Relaxed structures: P-4m2 AlInAs2(100) [zincblende (110)] on P43212 Cu2S(101)

2 cells of AlInAs2(100) on 1 of Cu2S(101), with [010] along [010]; the film is strained by +0.1% and −4.1% in the plane and +1.1% along its normal. The learned potential PET-MAD placed the film on the substrate, for up to three pairs of terminations. DFT then relaxed up to 6 Å on each side of the interface, with the rest of the substrate held and the rest of the film rigid, and the same atoms of each slab alone.

The interface (12 Al, 24 As, 48 Cu, 12 In and 24 S atoms), relaxed in r2SCAN+rVV10:
120
Lattice="3.9683 0 0 0 11.8035 0 0 0 60.48" pbc="T T F"
S 2.312 8.39 7.001
Cu 0.335 9.281 7.39
S 0.281 11.798 7.988
Cu 2.308 10.469 8.175
Cu 2.368 1.155 8.301
Cu 3.381 7.188 8.442
S 1.907 3.257 8.773
Cu 3.878 4.151 9.266
Cu 1.49 8.325 9.538
Cu 0.446 1.541 9.838
Cu 0.301 10.56 9.927
S 0.519 6.276 10.043
Cu 2.539 5.673 10.896
Cu 2.267 3.015 10.996
S 2.293 9.864 10.995
Cu 3.635 7.995 11.398
Cu 1.633 0.177 11.695
S 3.648 1.327 11.94
S 1.974 4.513 12.765
Cu 0.005 5.604 13.078
Cu 1.332 9.548 13.079
Cu 0.652 2.766 13.393
S 0.01 7.798 13.699
Cu 3.963 11.735 13.719
Cu 1.979 7.152 14.633
S 1.994 11.089 14.652
Cu 2.636 4.317 14.958
Cu 1.99 1.479 15.273
Cu 3.316 9.338 15.272
S 3.958 2.57 15.586
S 1.974 5.847 16.502
Cu 0.005 6.938 16.816
Cu 1.332 10.882 16.816
Cu 0.652 4.1 17.131
S 0.01 9.132 17.436
Cu 3.963 1.265 17.456
S 1.994 0.62 18.39
Cu 1.979 8.486 18.37
Cu 2.636 5.651 18.695
Cu 1.99 2.813 19.01
Cu 3.316 10.672 19.01
S 3.958 3.904 19.324
S 1.974 7.182 20.239
Cu 1.332 0.413 20.554
Cu 0.005 8.272 20.553
Cu 0.652 5.434 20.868
Cu 3.963 2.599 21.193
S 0.01 10.466 21.174
S 1.994 1.954 22.127
Cu 1.979 9.82 22.107
Cu 2.636 6.985 22.433
Cu 3.316 0.203 22.747
Cu 1.99 4.147 22.747
S 3.958 5.238 23.061
S 1.968 8.554 23.891
Cu 1.527 1.685 24.401
Cu 1.185 6.548 24.667
S 0.13 11.745 24.876
Cu 0.478 4.142 25.009
Cu 0.032 8.894 24.95
Cu 2.033 10.659 25.523
S 2.456 3.264 25.772
Cu 3.323 6.828 26.352
Cu 3.232 1.177 26.594
Cu 1.358 5.409 26.9
S 3.011 9.082 26.994
Cu 1.013 9.827 27.792
Cu 2.239 3.214 27.882
S 0.287 0.187 28.541
Cu 2.066 7.48 28.457
S 0.15 6.192 28.633
Cu 2.264 1.117 29.016
As 2.102 3.312 30.196
As 1.948 9.165 30.197
Al 0.115 4.714 30.375
Al 3.932 10.568 30.357
In 2.03 1.734 32.333
In 2.001 7.678 32.343
As 0.04 0.087 32.421
As 0.026 6.024 32.436
As 2.014 3.286 34.442
Al 0.03 4.697 34.489
As 2.034 9.198 34.47
Al 0.049 10.595 34.502
As 0.038 0.097 36.571
In 2.022 1.757 36.57
As 0.038 5.999 36.571
In 2.022 7.659 36.57
As 2.025 3.309 38.663
Al 0.04 4.703 38.664
As 2.025 9.211 38.663
Al 0.04 10.605 38.664
As 0.038 0.097 40.757
In 2.022 1.757 40.755
As 0.038 5.999 40.757
In 2.022 7.659 40.755
As 2.025 3.309 42.848
Al 0.04 4.703 42.849
As 2.025 9.211 42.848
Al 0.04 10.605 42.849
As 0.038 0.097 44.942
In 2.022 1.757 44.94
As 0.038 5.999 44.942
In 2.022 7.659 44.94
As 2.025 3.309 47.033
Al 0.04 4.703 47.034
As 2.025 9.211 47.033
Al 0.04 10.605 47.034
As 0.043 0.068 49.143
In 2.026 1.737 49.093
As 0.043 5.969 49.143
In 2.026 7.639 49.093
As 2.03 3.3 51.2
As 2.03 9.202 51.2
Al 0.046 4.702 51.291
Al 0.046 10.604 51.291
In 2.023 1.308 52.818
In 2.023 7.209 52.818
As 0.041 5.766 53.506
As 0.041 11.667 53.506

The strained slab of P-4m2 AlInAs2(100) [zincblende (110)] alone (12 Al, 24 As and 12 In atoms), relaxed in r2SCAN+rVV10:
48
Lattice="3.9683 0 0 0 11.8035 0 0 0 38.4" pbc="T T F"
As 2.03 3.168 7.42
As 2.031 9.07 7.42
Al 0.046 4.289 8.225
Al 0.046 10.19 8.225
In 2.032 1.8 9.691
In 2.031 7.702 9.691
As 0.048 0.136 9.903
As 0.047 6.038 9.903
As 2.032 3.277 11.889
As 2.031 9.179 11.889
Al 0.047 4.692 11.968
Al 0.047 10.594 11.968
As 0.047 0.107 14.029
In 2.03 1.766 14.027
As 0.047 6.009 14.029
In 2.03 7.668 14.027
As 2.034 3.319 16.12
Al 0.049 4.713 16.121
As 2.034 9.221 16.12
Al 0.049 10.615 16.121
As 0.047 0.107 18.214
In 2.03 1.766 18.212
As 0.047 6.009 18.214
In 2.03 7.668 18.212
As 2.034 3.319 20.305
Al 0.049 4.713 20.306
As 2.034 9.221 20.305
Al 0.049 10.615 20.306
As 0.047 0.107 22.399
In 2.03 1.766 22.397
As 0.047 6.009 22.399
In 2.03 7.668 22.397
As 2.034 3.319 24.49
Al 0.049 4.713 24.491
As 2.034 9.221 24.49
Al 0.049 10.615 24.491
In 2.035 1.747 26.55
In 2.035 7.648 26.55
As 0.052 0.077 26.6
As 0.052 5.979 26.6
As 2.038 3.31 28.657
Al 0.055 4.712 28.748
As 2.038 9.211 28.657
Al 0.055 10.614 28.748
In 2.032 1.317 30.276
In 2.032 7.219 30.276
As 0.049 5.775 30.963
As 0.049 11.677 30.963

The interface (12 Al, 24 As, 48 Cu, 12 In and 24 S atoms), relaxed in r2SCAN+rVV10:
120
Lattice="3.9683 0 0 0 11.8035 0 0 0 60.48" pbc="T T F"
S 2.312 8.39 6.953
Cu 0.335 9.281 7.342
S 0.281 11.798 7.94
Cu 2.308 10.469 8.128
Cu 2.368 1.155 8.253
Cu 3.381 7.188 8.395
S 1.907 3.257 8.726
Cu 3.878 4.151 9.219
Cu 1.49 8.325 9.49
Cu 0.446 1.541 9.79
Cu 0.301 10.56 9.879
S 0.519 6.276 9.995
Cu 2.539 5.673 10.849
Cu 2.267 3.015 10.949
S 2.293 9.864 10.947
Cu 3.635 7.995 11.35
Cu 1.633 0.177 11.648
S 3.648 1.327 11.893
S 1.974 4.513 12.717
Cu 0.005 5.604 13.031
Cu 1.332 9.548 13.032
Cu 0.652 2.766 13.346
S 0.01 7.798 13.652
Cu 3.963 11.735 13.671
Cu 1.979 7.152 14.585
S 1.994 11.089 14.605
Cu 2.636 4.317 14.91
Cu 1.99 1.479 15.225
Cu 3.316 9.338 15.225
S 3.958 2.57 15.539
S 1.974 5.847 16.455
Cu 0.005 6.938 16.768
Cu 1.332 10.882 16.769
Cu 0.652 4.1 17.083
Cu 3.963 1.265 17.408
S 0.01 9.132 17.389
S 1.994 0.62 18.342
Cu 1.979 8.486 18.323
Cu 2.636 5.651 18.648
Cu 1.99 2.813 18.963
Cu 3.316 10.672 18.962
S 3.958 3.904 19.276
S 1.974 7.182 20.192
Cu 1.332 0.413 20.506
Cu 0.005 8.272 20.506
Cu 0.652 5.434 20.821
Cu 3.963 2.599 21.146
S 0.01 10.466 21.126
S 1.994 1.954 22.079
Cu 1.979 9.82 22.06
Cu 2.636 6.985 22.385
Cu 3.316 0.203 22.699
Cu 1.99 4.147 22.7
S 3.958 5.238 23.014
S 1.77 8.411 23.877
Cu 3.755 9.563 24.03
Cu 1.748 1.947 24.395
S 0.41 0.037 24.626
Cu 0.501 6.677 24.827
Cu 0.446 4.1 24.965
Cu 2.426 11.198 25.499
S 2.392 3.511 25.93
Cu 2.655 8.034 25.906
Cu 3.749 1.6 26.155
Cu 1.829 5.578 26.774
S 3.878 6.657 27.204
S 2.026 9.806 27.247
Cu 0.022 10.798 27.711
Cu 2.026 0.553 27.836
Cu 1.57 3.221 28.024
S 0.071 1.4 28.464
Cu 0.582 8.31 28.587
As 1.536 4.416 30.032
In 3.541 6.096 30.183
As 0.999 9.786 30.395
In 2.999 11.456 30.408
Al 1.302 3.028 32.113
As 3.26 1.566 32.17
As 3.16 7.388 32.438
Al 1.161 8.763 32.57
In 3.241 0.079 34.346
As 1.211 4.13 34.361
In 3.195 5.777 34.456
As 1.255 10.223 34.499
As 3.214 1.518 36.504
Al 1.229 2.912 36.505
As 3.214 7.42 36.504
Al 1.229 8.814 36.505
As 1.228 4.208 38.598
In 3.211 5.867 38.596
As 1.228 10.11 38.598
In 3.211 11.769 38.596
As 3.214 1.518 40.689
Al 1.229 2.912 40.69
As 3.214 7.42 40.689
Al 1.229 8.814 40.69
As 1.228 4.208 42.783
In 3.211 5.867 42.781
As 1.228 10.11 42.783
In 3.211 11.769 42.781
As 3.214 1.518 44.874
Al 1.229 2.912 44.876
As 3.214 7.42 44.874
Al 1.229 8.814 44.876
As 1.228 4.208 46.968
In 3.211 5.867 46.967
As 1.228 10.11 46.968
In 3.211 11.769 46.967
Al 1.23 2.889 49.028
Al 1.23 8.791 49.028
As 3.214 1.482 49.095
As 3.214 7.383 49.095
As 1.234 4.231 51.083
As 1.234 10.132 51.083
In 3.218 5.899 51.293
In 3.218 11.8 51.293
Al 1.226 2.493 52.767
Al 1.226 8.395 52.767
As 3.212 1.376 53.556
As 3.212 7.277 53.556

The strained slab of P-4m2 AlInAs2(100) [zincblende (110)] alone (12 Al, 24 As and 12 In atoms), relaxed in r2SCAN+rVV10:
48
Lattice="3.9683 0 0 0 11.8035 0 0 0 38.4" pbc="T T F"
As 1.221 3.99 7.439
As 1.221 9.892 7.439
In 3.205 5.432 8.124
In 3.205 11.334 8.124
As 3.207 1.525 9.74
Al 1.223 2.928 9.654
As 3.207 7.427 9.74
Al 1.223 8.83 9.654
As 1.227 4.194 11.803
In 3.211 5.864 11.846
As 1.227 10.096 11.803
In 3.211 11.766 11.846
As 3.207 1.531 13.909
Al 1.222 2.925 13.91
As 3.207 7.433 13.909
Al 1.222 8.827 13.91
As 1.22 4.221 16.003
In 3.204 5.88 16.002
As 1.22 10.122 16.003
In 3.204 11.782 16.002
As 3.207 1.531 18.094
Al 1.222 2.925 18.096
As 3.207 7.433 18.094
Al 1.222 8.827 18.096
As 1.22 4.221 20.188
In 3.204 5.88 20.187
As 1.22 10.122 20.188
In 3.204 11.782 20.187
As 3.207 1.531 22.28
Al 1.222 2.925 22.281
As 3.207 7.433 22.28
Al 1.222 8.827 22.281
As 1.22 4.221 24.373
In 3.204 5.88 24.372
As 1.22 10.122 24.373
In 3.204 11.782 24.372
Al 1.222 2.902 26.433
Al 1.222 8.804 26.433
As 3.207 1.495 26.5
As 3.207 7.396 26.5
As 1.226 4.243 28.489
As 1.226 10.145 28.489
In 3.211 0.01 28.698
In 3.211 5.911 28.698
Al 1.219 2.506 30.172
Al 1.219 8.408 30.172
As 3.205 1.389 30.961
As 3.205 7.29 30.961
